Relaxed structures: F-43m AlAs(110) on P-43m Cu3TaSe4(110)

2 cells of AlAs(110) on 1 of Cu3TaSe4(110), with [001] along [001]; the film is strained by −0.8% and −0.8% in the plane and +0.6% along its normal. The learned potential PET-MAD placed the film on the substrate, for up to three pairs of terminations. DFT then relaxed up to 6 Å on each side of the interface, with the rest of the substrate held and the rest of the film rigid, and the same atoms of each slab alone.

The strained slab of F-43m AlAs(110) alone (18 Al and 18 As atoms), relaxed in r2SCAN+rVV10:
36
Lattice="5.6194 0 0 0 7.947 0 0 0 30.24" pbc="T T F"
As 1.353 2.124 6.83
As 1.353 6.097 6.83
Al 0.183 0.137 7.519
Al 0.183 4.111 7.519
Al 2.55 2.123 8.98
Al 2.55 6.097 8.98
As 3.976 0.137 9.095
As 3.976 4.11 9.095
Al 5.39 0.136 11.11
As 1.201 2.123 11.064
Al 5.39 4.109 11.111
As 1.201 6.096 11.064
As 3.984 0.134 13.103
Al 2.568 2.12 13.103
As 3.984 4.108 13.103
Al 2.568 6.094 13.103
Al 5.378 0.134 15.118
As 1.174 2.121 15.118
Al 5.378 4.107 15.118
As 1.174 6.095 15.118
As 3.984 0.134 17.133
Al 2.568 2.12 17.133
As 3.984 4.108 17.133
Al 2.568 6.094 17.133
Al 5.396 0.136 19.121
Al 5.396 4.109 19.121
As 1.204 2.123 19.167
As 1.204 6.096 19.167
As 3.979 0.131 21.131
As 3.979 4.105 21.131
Al 2.555 2.118 21.254
Al 2.555 6.092 21.254
Al 0.196 0.135 22.702
Al 0.196 4.108 22.702
As 1.355 2.119 23.393
As 1.355 6.092 23.393
